Relaxed structures from a DFT study of the Σ75 (7-51)[11-2] symmetric tilt grain boundary in fluorite NiSi2

They can include metastable forms and reference structures, such as a clean host or a free molecule. Learned potentials proposed many of the starting structures, and made any amorphous part.

The cleaved cell (78 Ni and 156 Si atoms), relaxed in r2SCAN:
234
Lattice="13.1932 0 0 -3.2983 9.5214 0 0 0 37.8503" pbc="T T F"
Si 5.461 6.54 6.715
Si 7.763 7.306 6.749
Si -1.121 4.084 7.226
Si 5.461 4.085 7.214
Si 0.965 2.752 7.542
Si 7.564 2.804 7.493
Ni 3.253 3.333 7.461
Ni 9.873 3.303 7.463
Si 3.304 1.077 7.83
Si 9.891 1.054 7.817
Ni 7.587 0.478 8.035
Si 8.722 9.2 8.045
Ni 1.042 0.425 8.055
Si 2.055 9.221 8.107
Si 4.236 7.694 8.43
Si -2.188 7.651 8.48
Si -0.179 6.146 8.559
Ni 2.016 6.939 8.694
Ni 8.801 6.86 8.732
Si 6.608 6.142 8.799
Si 2.108 4.648 8.922
Si 8.763 4.581 8.956
Ni 6.523 3.891 9.34
Si 10.963 3.05 9.366
Si 4.342 3.128 9.37
Ni -0.091 3.87 9.356
Si 6.539 1.609 9.649
Si -0.029 1.59 9.683
Si 8.762 0.066 9.917
Ni 10.983 0.776 9.925
Ni 4.362 0.875 9.95
Si 2.174 0.059 9.971
Si 7.711 8.042 10.346
Si 1.062 8.115 10.334
Ni 5.472 7.339 10.495
Si 3.246 6.563 10.56
Ni -1.101 7.341 10.595
Si 9.912 6.541 10.661
Si -1.132 5.054 10.939
Si 5.431 5.057 10.927
Ni 3.242 4.291 11.048
Ni 9.874 4.234 11.072
Si 1.071 3.516 11.232
Si 7.688 3.511 11.222
Si 3.26 2.019 11.566
Si 9.898 1.963 11.557
Ni 1.092 1.223 11.712
Ni 7.688 1.221 11.673
Si 12.103 0.44 11.887
Si 5.487 0.475 11.875
Si -2.202 8.484 12.25
Si 4.409 8.482 12.194
Ni 2.217 7.725 12.374
Ni 8.798 7.688 12.417
Si 0.013 6.959 12.54
Si 6.586 6.958 12.504
Si 2.172 5.427 12.745
Si 8.78 5.392 12.753
Ni -0.013 4.661 12.945
Ni 6.573 4.667 12.918
Si 4.39 3.903 13.037
Si 11.006 3.88 13.064
Si 0.013 2.38 13.418
Si 6.586 2.387 13.369
Ni 4.382 1.641 13.568
Ni 11.032 1.608 13.588
Si 2.193 0.874 13.736
Si 8.832 0.853 13.674
Si 1.121 8.892 14.086
Si 7.735 8.866 14.114
Ni -1.08 8.138 14.293
Ni 5.524 8.12 14.26
Si 9.917 7.346 14.424
Si 3.328 7.353 14.368
Si -1.113 5.824 14.605
Si 5.488 5.809 14.613
Ni 3.308 5.031 14.706
Ni 9.909 5.029 14.736
Si 1.125 4.277 14.914
Si 7.71 4.296 14.902
Ni 7.743 2.018 15.319
Si 9.919 2.744 15.281
Si 3.338 2.772 15.308
Ni 1.106 2.022 15.438
Si 5.566 1.24 15.531
Si 12.085 1.243 15.646
Si -2.156 9.284 16.044
Si 4.451 9.293 15.987
Ni 2.244 8.516 16.106
Ni 8.851 8.501 16.18
Si 0.041 7.786 16.312
Si 6.648 7.815 16.298
Si 2.201 6.211 16.355
Ni 0.017 5.455 16.531
Ni 6.623 5.469 16.546
Si 8.815 6.177 16.467
Si 11.042 4.629 16.726
Si 4.427 4.649 16.756
Si -0.116 3.134 17.139
Si 6.708 3.124 17.149
Ni 4.572 2.324 17.222
Ni 10.92 2.392 17.314
Si 2.401 1.572 17.387
Si 8.745 1.7 17.447
Si 4.515 0.11 18.013
Si 11.153 0.181 18.062
Ni -1.062 8.872 18.106
Ni 5.563 9.031 18.098
Ni 3.366 6.027 18.242
Si 5.545 6.693 18.228
Si 9.925 8.072 18.225
Si 3.358 8.29 18.209
Si -1.112 6.522 18.268
Si 1.256 5.12 18.419
Ni 9.932 5.665 18.39
Si 7.742 4.854 18.533
Si 1.446 2.892 18.995
Ni -0.532 1.725 19.111
Si 9.533 3.284 19.211
Si 4.659 2.924 19.347
Si 4.595 5.149 19.934
Ni 0.064 6.058 20.1
Ni 6.684 6.069 20.076
Si 2.242 6.729 20.08
Si 8.847 6.721 20.126
Si 0.041 8.343 20.123
Si 6.653 8.338 20.098
Ni 8.855 8.992 20.128
Si 7.885 0.322 20.214
Si 11.197 4.958 20.211
Ni 2.305 9.046 20.185
Si 1.138 0.233 20.258
Si 11.694 2.66 20.84
Si 5.824 1.731 20.909
Ni 7.991 2.555 20.94
Ni 0.991 2.455 21.098
Si 3.164 3.261 21.188
Si 1.096 4.772 21.62
Si 7.877 4.809 21.599
Ni 3.31 5.571 21.786
Ni 9.94 5.838 21.897
Si 5.515 6.371 21.945
Si -1.078 6.471 21.99
Si 3.355 7.929 22.007
Si 9.94 8.106 22.017
Ni 5.53 8.692 22.169
Ni -1.012 8.778 22.214
Si 7.773 9.5 22.248
Si 1.199 9.479 22.255
Si 2.216 1.471 22.739
Si 8.873 1.462 22.698
Ni 4.475 2.204 22.868
Si 6.73 2.976 22.908
Ni 11.014 2.179 22.964
Si -0.02 2.94 23.081
Si 4.46 4.454 23.415
Si 10.986 4.475 23.388
Ni 0.023 5.219 23.635
Ni 6.628 5.221 23.602
Si 2.198 5.998 23.713
Si 8.777 6.027 23.771
Si 0.056 7.551 23.935
Si 6.653 7.57 23.906
Ni 2.251 8.314 24.016
Ni 8.838 8.345 24.092
Si -2.158 9.109 24.241
Si 4.444 9.104 24.199
Si 5.509 1.051 24.594
Si 12.128 1.075 24.61
Ni 7.674 1.853 24.702
Ni 1.152 1.854 24.787
Si 3.349 2.576 24.895
Si 9.875 2.592 24.898
Si 1.121 4.114 25.309
Si 7.712 4.105 25.288
Ni 3.315 4.852 25.385
Ni 9.886 4.857 25.422
Si -1.122 5.605 25.577
Si 5.502 5.621 25.57
Si 9.909 7.149 25.819
Si 3.322 7.153 25.784
Ni -1.063 7.904 25.911
Ni 5.524 7.922 25.91
Si 1.132 8.676 26.073
Si 7.711 8.692 26.112
Si 8.797 0.679 26.386
Si 2.22 0.654 26.455
Ni 4.407 1.41 26.622
Ni 10.982 1.454 26.598
Si 6.584 2.22 26.733
Si -0.012 2.226 26.775
Si 4.406 3.71 27.094
Si 10.992 3.729 27.102
Ni -0.037 4.5 27.297
Ni 6.571 4.493 27.282
Si 2.18 5.247 27.398
Si 8.776 5.251 27.434
Si 6.58 6.775 27.728
Si -0.02 6.772 27.754
Ni 2.201 7.527 27.755
Ni 8.782 7.524 27.774
Si -2.157 8.28 27.917
Si 4.394 8.285 27.987
Si 12.032 0.312 28.274
Ni 7.697 1.053 28.321
Si 5.502 0.259 28.364
Ni 1.074 1.039 28.378
Si 3.273 1.769 28.65
Si 9.882 1.768 28.67
Si 1.072 3.299 28.963
Si 7.678 3.299 28.96
Ni 3.238 4.048 28.958
Ni 9.853 4.038 28.986
Si 5.438 4.835 29.407
Si -1.153 4.872 29.433
Ni 5.388 7.128 29.64
Ni -1.184 7.179 29.662
Si 3.164 6.338 29.768
Si 9.793 6.245 29.874
Si 7.596 7.817 29.908
Si 1.092 7.865 29.853
Ni 9.825 8.602 29.873
Si 5.421 9.427 30.156
Ni 10.991 0.626 30.271
Ni 4.396 0.662 30.282
Si -1.145 9.494 30.275
Si 6.688 1.287 30.468
Si 0.089 1.346 30.597
Si 4.298 2.997 30.796
Si 10.924 2.957 30.816
Ni 6.598 3.529 30.865
Ni 0.014 3.577 30.878
Si 2.223 4.336 31.09
Si 8.817 4.288 31.135
